Relaxed structures from a DFT study of CH2C(O)O adsorbed on Ru(0001)

They can include metastable forms and reference structures, such as a clean host or a free molecule. Learned potentials proposed many of the starting structures, and made any amorphous part.

A slab (C2H2O2Ru64), relaxed in rev-vdW-DF2 with the first 32 atoms held:
70
Lattice="10.8425 0 0 -5.4212 9.3898 0 0 0 22.5" pbc="T T F"
Ru 0 1.565 6
Ru 2.711 1.565 6
Ru 5.421 1.565 6
Ru 8.132 1.565 6
Ru -1.355 3.912 6
Ru 1.355 3.912 6
Ru 4.066 3.912 6
Ru 6.777 3.912 6
Ru -2.711 6.26 6
Ru 0 6.26 6
Ru 2.711 6.26 6
Ru 5.421 6.26 6
Ru -4.066 8.607 6
Ru -1.355 8.607 6
Ru 1.355 8.607 6
Ru 4.066 8.607 6
Ru 1.355 0.783 8.138
Ru 4.066 0.783 8.138
Ru 6.777 0.783 8.138
Ru 9.487 0.783 8.138
Ru 0 3.13 8.138
Ru 2.711 3.13 8.138
Ru 5.421 3.13 8.138
Ru 8.132 3.13 8.138
Ru -1.355 5.477 8.138
Ru 1.355 5.477 8.138
Ru 4.066 5.477 8.138
Ru 6.777 5.477 8.138
Ru -2.711 7.825 8.138
Ru 0 7.825 8.138
Ru 2.711 7.825 8.138
Ru 5.421 7.825 8.138
Ru 0.005 1.561 10.264
Ru 2.715 1.561 10.269
Ru 5.429 1.558 10.273
Ru 8.138 1.561 10.271
Ru -1.349 3.911 10.265
Ru 1.362 3.909 10.262
Ru 4.074 3.903 10.276
Ru 6.777 3.911 10.269
Ru -2.704 6.257 10.27
Ru 0.005 6.255 10.269
Ru 2.714 6.259 10.274
Ru 5.432 6.259 10.277
Ru -4.06 8.603 10.27
Ru -1.35 8.603 10.268
Ru 1.361 8.606 10.272
Ru 4.072 8.598 10.269
Ru 1.392 0.762 12.32
Ru 4.062 0.776 12.334
Ru 6.749 0.761 12.327
Ru 9.494 0.758 12.349
Ru 2.731 3.129 12.325
Ru 5.393 3.13 12.326
Ru 8.118 3.144 12.346
Ru -1.35 5.516 12.322
Ru 1.37 5.491 12.325
Ru 4.067 5.473 12.327
Ru 6.767 5.498 12.325
Ru -2.706 7.827 12.337
Ru -0.003 7.822 12.334
Ru 2.7 7.793 12.326
Ru 5.437 7.802 12.326
Ru 0.03 3.143 12.366
O 9.404 0.992 14.385
C 9.417 2.306 14.424
O 8.278 2.96 14.385
C -0.167 3.027 14.539
H 0.653 2.438 14.963
H -0.259 4.03 14.966

A slab (C2H2O2Ru64), relaxed in rev-vdW-DF2 with the first 32 atoms held:
70
Lattice="10.8425 0 0 -5.4212 9.3898 0 0 0 22.5" pbc="T T F"
Ru 0 1.565 6
Ru 2.711 1.565 6
Ru 5.421 1.565 6
Ru 8.132 1.565 6
Ru -1.355 3.912 6
Ru 1.355 3.912 6
Ru 4.066 3.912 6
Ru 6.777 3.912 6
Ru -2.711 6.26 6
Ru 0 6.26 6
Ru 2.711 6.26 6
Ru 5.421 6.26 6
Ru -4.066 8.607 6
Ru -1.355 8.607 6
Ru 1.355 8.607 6
Ru 4.066 8.607 6
Ru 1.355 0.783 8.138
Ru 4.066 0.783 8.138
Ru 6.777 0.783 8.138
Ru 9.487 0.783 8.138
Ru 0 3.13 8.138
Ru 2.711 3.13 8.138
Ru 5.421 3.13 8.138
Ru 8.132 3.13 8.138
Ru -1.355 5.477 8.138
Ru 1.355 5.477 8.138
Ru 4.066 5.477 8.138
Ru 6.777 5.477 8.138
Ru -2.711 7.825 8.138
Ru 0 7.825 8.138
Ru 2.711 7.825 8.138
Ru 5.421 7.825 8.138
Ru 0.011 1.563 10.263
Ru 2.714 1.563 10.264
Ru 5.43 1.563 10.272
Ru 8.136 1.563 10.273
Ru -1.347 3.912 10.279
Ru 1.362 3.91 10.264
Ru 4.071 3.911 10.279
Ru 6.784 3.911 10.276
Ru -2.701 6.258 10.272
Ru 0.007 6.256 10.267
Ru 2.716 6.255 10.266
Ru 5.423 6.258 10.273
Ru -4.061 8.604 10.263
Ru -1.345 8.606 10.263
Ru 1.363 8.6 10.278
Ru 4.068 8.602 10.263
Ru 4.105 0.804 12.317
Ru 6.78 0.778 12.331
Ru 9.457 0.801 12.317
Ru -0.006 3.145 12.328
Ru 2.724 3.145 12.329
Ru 5.422 3.127 12.331
Ru 8.141 3.128 12.33
Ru 4.052 5.45 12.33
Ru 6.778 5.432 12.326
Ru -1.335 5.452 12.329
Ru 1.355 5.474 12.34
Ru -2.683 7.817 12.346
Ru 0.026 7.824 12.326
Ru 2.69 7.824 12.327
Ru 5.401 7.816 12.349
Ru 1.359 0.809 12.37
O -2.925 7.883 14.385
O 5.649 7.879 14.386
C -4.06 8.544 14.428
C 1.359 0.603 14.553
H 0.44 1.022 14.974
H 2.276 1.024 14.976
